Relaxed structures: Ba0.5Pb0.5HfO3/LaScO3 on BaSnO3(001)

Each layer is strained to the substrate's lattice, and an alloy is one ordered cell. In a superlattice, the layers' middles were held while the interfaces relaxed.

A superlattice of the two layers (Ba5Hf11La13O72Pb6Sc13), relaxed in r2SCAN:
120
Lattice="5.842 0 0 0 5.842 0 0 0 48.8838" pbc="T T T"
Hf 5.815 0.053 0.021
Sc 2.923 2.949 -0.001
O 4.156 1.2 0.1
O 4.647 4.137 0.197
O 2.949 2.898 2.101
Pb 5.478 3.07 2.129
O 0.161 5.785 2.079
Ba 2.9 5.839 2.113
O 4.488 4.27 4.001
O 4.309 1.364 4.148
Hf 0.002 0.032 4.175
Hf 2.844 2.917 4.17
O 1.455 1.451 4.343
O 1.546 4.452 4.258
Ba 2.886 0.037 6.268
O 3.189 3.04 6.26
Pb 5.642 3.116 6.251
O 5.69 5.602 6.26
O 1.35 1.571 8.152
Hf 0 0 8.344
O 4.26 1.339 8.345
Hf 2.921 2.921 8.344
O 1.582 4.503 8.344
O 4.492 4.271 8.536
O 0.126 0.234 10.43
Pb 0.154 2.767 10.43
O 2.686 2.796 10.43
Ba 2.961 5.802 10.43
O 4.492 4.271 12.325
Hf 0 0 12.516
O 4.26 1.339 12.516
Hf 2.921 2.921 12.516
O 1.582 4.503 12.517
O 1.35 1.571 12.708
Ba 2.881 0.04 14.603
O 3.156 3.046 14.603
Pb 5.688 3.075 14.603
O 5.716 5.608 14.603
O 1.455 1.451 16.509
O 1.509 4.417 16.595
Hf 0.006 0.043 16.687
O 4.31 1.373 16.733
Hf 2.871 2.922 16.701
O 4.468 4.28 16.898
Pb 5.708 3.205 18.72
Ba 2.92 0.019 18.771
O 2.74 2.905 18.785
O 0.203 5.709 18.781
O 4.559 4.227 20.576
O 4.241 1.292 20.705
Hf 5.835 0.05 20.893
Hf 2.939 2.958 20.871
O 1.43 1.516 21.162
O 1.7 4.591 21.173
O 3.343 2.762 22.893
O 5.347 5.746 22.887
La 2.921 0.247 22.969
Pb 0.007 3.053 23.03
O 1.24 1.701 24.599
O 1.829 4.736 24.592
Sc 2.913 2.932 24.934
Sc 0.038 5.812 24.929
O 4.127 1.177 25.276
O 4.671 4.102 25.326
O 0.574 0.188 26.931
La 5.808 2.657 26.923
O 2.345 3.128 26.929
La 2.963 5.605 26.905
O 4.129 1.194 28.496
O 4.649 4.105 28.51
Sc 2.93 2.925 28.925
Sc 5.839 5.835 28.926
O 1.207 1.728 29.335
O 1.72 4.649 29.346
La 2.872 0.247 30.921
O 3.514 2.715 30.924
La 0.05 3.166 30.918
O 5.25 5.639 30.924
O 1.203 1.73 32.507
O 1.718 4.651 32.507
Sc 0 0 32.923
Sc 2.921 2.921 32.923
O 4.124 1.191 33.338
O 4.639 4.112 33.338
O 0.592 0.203 34.918
La 5.796 2.673 34.918
O 2.329 3.124 34.918
La 2.967 5.594 34.918
O 4.124 1.191 36.498
O 4.639 4.112 36.498
Sc 0 0 36.913
Sc 2.921 2.921 36.913
O 1.203 1.73 37.328
O 1.718 4.651 37.328
La 2.875 0.248 38.908
O 3.513 2.718 38.908
La 0.046 3.169 38.908
O 5.25 5.639 38.908
O 1.204 1.729 40.484
O 1.716 4.651 40.485
Sc -0.001 0.003 40.897
Sc 2.92 2.923 40.899
O 4.127 1.197 41.323
O 4.636 4.118 41.322
O 0.59 0.209 42.891
La 5.793 2.676 42.898
O 2.325 3.125 42.889
La 2.968 5.595 42.898
O 4.105 1.174 44.508
O 4.65 4.102 44.487
Sc 2.9 2.928 44.887
Sc 0.016 5.835 44.873
O 1.181 1.741 45.302
O 1.73 4.669 45.279
La 2.896 0.252 46.876
O 3.456 2.775 46.863
La 0.002 3.148 46.902
O 5.314 5.637 46.877
O 1.289 1.603 48.464
O 1.639 4.593 48.496
